Relaxed structures from a DFT study of a free-standing 1.35 nm thick (100) film of Ir (Fm-3m); 7 atomic layers

They can include metastable forms, forms that only their symmetry keeps from distorting, and reference structures, such as a clean host or a free molecule. Many lattices were held, and may come from another functional.

A film (7 Ir atoms), relaxed in PBEsol:
7
Lattice="2.724 0 0 0 2.724 0 0 0 26.6" pbc="T T F"
Ir 0 0 7.653
Ir 1.362 1.362 9.463
Ir 0 0 11.386
Ir 1.362 1.362 13.3
Ir 0 0 15.214
Ir 1.362 1.362 17.137
Ir 0 0 18.947

A film (7 Ir atoms), relaxed in r2SCAN:
7
Lattice="2.724 0 0 0 2.724 0 0 0 26.6" pbc="T T F"
Ir 0 0 7.608
Ir 1.362 1.362 9.43
Ir 0 0 11.372
Ir 1.362 1.362 13.3
Ir 0 0 15.228
Ir 1.362 1.362 17.17
Ir 0 0 18.992
